Relaxed crystal structures

KNaSeF6 (P312), relaxed in r2SCAN+rVV10:
{"group": "P312", "cell": {"a": 5.677, "c": 5.343}, "sites": [["K", "1a", 0, 0, 0], ["Na", "1d", "1/3", "2/3", 0.5], ["Se", "1f", "2/3", "1/3", 0.5], ["F", "6l", 0.3914, 0.0428, 0.7051]]}

KNaB2S4 (C2), relaxed in r2SCAN+rVV10:
{"group": "C2", "cell": {"a": 7.075, "b": 10.018, "c": 5.185, "beta": 118.24}, "sites": [["K", "2a", 0, 0.368, 0], ["Na", "2b", 0, 0.6417, 0.5], ["B", "2a", 0, -0.0012, 0], ["B", "2b", 0, 0.0045, 0.5], ["S", "4c", 0.1643, 0.1027, 0.8626], ["S", "4c", 0.8362, 0.9005, 0.6398]]}

KNaB2S4 (P-1), relaxed in r2SCAN+rVV10:
{"group": "P-1", "cell": {"a": 7.108, "b": 9.947, "c": 5.205, "alpha": 90.11, "beta": 119.61, "gamma": 90.48}, "sites": [["K", "2i", 0.2804, 0.6107, 0.2054], ["Na", "2i", 0.2266, 0.8888, 0.751], ["B", "2i", 0.2647, 0.2249, 0.2655], ["B", "2i", 0.2616, 0.2315, 0.7635], ["S", "2i", 0.4491, 0.3178, 0.141], ["S", "2i", 0.119, 0.3405, 0.4107], ["S", "2i", 0.0787, 0.1399, 0.8841], ["S", "2i", 0.41, 0.1186, 0.6228]]}

KNaB2S4 (P-1), relaxed in r2SCAN:
{"group": "P-1", "cell": {"a": 7.307, "b": 10.088, "c": 5.215, "alpha": 90.14, "beta": 120.07, "gamma": 91.03}, "sites": [["K", "2i", 0.2821, 0.6081, 0.1967], ["Na", "2i", 0.2342, 0.8902, 0.7378], ["B", "2i", 0.2681, 0.2237, 0.2637], ["B", "2i", 0.2662, 0.2295, 0.7622], ["S", "2i", 0.448, 0.3172, 0.1416], ["S", "2i", 0.1237, 0.3348, 0.4065], ["S", "2i", 0.0899, 0.1369, 0.8825], ["S", "2i", 0.4144, 0.1216, 0.6242]]}

KNaThF6 (P-3), relaxed in r2SCAN+rVV10:
{"group": "P-3", "cell": {"a": 6.25, "c": 7.787}, "sites": [["Th", "2d", "1/3", "2/3", 0.125], ["K", "2d", "1/3", "2/3", 0.6102], ["Na", "2c", 0, 0, 0.2361], ["F", "6g", 0.1046, 0.38, 0.3281], ["F", "6g", 0.3867, 0.3084, 0.1]]}

KNaSi8 (P3m1), relaxed in r2SCAN+rVV10:
{"group": "P3m1", "cell": {"a": 3.857, "c": 18.588}, "sites": [["Si", "1a", 0, 0, 0], ["Si", "1b", "1/3", "2/3", 0.043], ["Si", "1b", "1/3", "2/3", 0.1704], ["Si", "1c", "2/3", "1/3", 0.2117], ["Si", "1c", "2/3", "1/3", 0.3389], ["Si", "1a", 0, 0, 0.3802], ["Si", "1a", 0, 0, 0.5071], ["Si", "1b", "1/3", "2/3", 0.5512], ["K", "1a", 0, 0, 0.6845], ["Na", "1c", "2/3", "1/3", 0.8953]]}

KNaSi8 (P2/m), relaxed in r2SCAN+rVV10:
{"group": "P2/m", "cell": {"a": 6.696, "b": 3.867, "c": 18.765, "beta": 99.83}, "sites": [["Si", "2m", 0.0309, 0, 0.0639], ["Si", "2n", 0.5309, 0.5, 0.0638], ["Si", "2m", 0.3839, 0, 0.1048], ["Si", "2n", 0.8842, 0.5, 0.1056], ["Si", "2m", 0.4438, 0, 0.2321], ["Si", "2n", 0.9475, 0.5, 0.2339], ["Si", "2m", 0.7975, 0, 0.2752], ["Si", "2n", 0.3011, 0.5, 0.2762], ["K", "2m", 0.1967, 0, 0.4057], ["Na", "2n", 0.6791, 0.5, 0.3763]]}

KNaSi8 (Pm), relaxed in r2SCAN+rVV10:
{"group": "Pm", "cell": {"a": 10.574, "b": 3.969, "c": 15.339, "beta": 100.19}, "sites": [["Si", "1a", 0.4517, 0, 0.0765], ["Si", "1a", 0.0626, 0, 0.1298], ["Si", "1a", 0.2887, 0, 0.1646], ["Si", "1a", 0.8201, 0, 0.2488], ["Si", "1a", 0.051, 0, 0.2829], ["Si", "1a", 0.6609, 0, 0.3443], ["Si", "1b", 0.9536, 0.5, 0.078], ["Si", "1b", 0.5619, 0.5, 0.1277], ["Si", "1b", 0.7887, 0.5, 0.164], ["Si", "1b", 0.3199, 0.5, 0.2497], ["Si", "1b", 0.5507, 0.5, 0.2807], ["Si", "1b", 0.1619, 0.5, 0.3473], ["Si", "1a", 0.4114, 0, 0.9196], ["Si", "1a", 0.9972, 0, 0.87], ["Si", "1a", 0.2035, 0, 0.8319], ["Si", "1a", 0.693, 0, 0.7498], ["Si", "1a", 0.9055, 0, 0.7171], ["Si", "1a", 0.4879, 0, 0.6527], ["Si", "1b", 0.9138, 0.5, 0.9213], ["Si", "1b", 0.4952, 0.5, 0.8686], ["Si", "1b", 0.7045, 0.5, 0.8348], ["Si", "1b", 0.191, 0.5, 0.7463], ["Si", "1b", 0.4066, 0.5, 0.7149], ["Si", "1b", 0.9796, 0.5, 0.6526], ["Na", "1a", 0.7097, 0, -0.0013], ["Na", "1b", 0.2103, 0.5, -0.0018], ["Na", "1b", 0.6826, 0.5, 0.5872], ["K", "1a", 0.4088, 0, 0.4261], ["K", "1b", 0.8954, 0.5, 0.4256], ["K", "1a", 0.1791, 0, 0.5624]]}

KNaSi8 (P21/c), relaxed in r2SCAN+rVV10:
{"group": "P2_1/a", "cell": {"a": 6.694, "b": 7.733, "c": 18.605, "beta": 95.66}, "sites": [["Si", "4e", 0.2674, 0.3753, 0.0641], ["Si", "4e", 0.2671, 0.8748, 0.0634], ["Si", "4e", 0.6125, 0.3754, 0.105], ["Si", "4e", 0.6112, 0.8746, 0.1053], ["Si", "4e", 0.646, 0.3762, 0.2324], ["Si", "4e", 0.6472, 0.8732, 0.233], ["Si", "4e", 0.9925, 0.3753, 0.2741], ["Si", "4e", 0.9909, 0.8755, 0.2767], ["K", "4e", 0.3576, 0.879, 0.4048], ["Na", "4e", 0.3548, 0.3696, 0.3764]]}
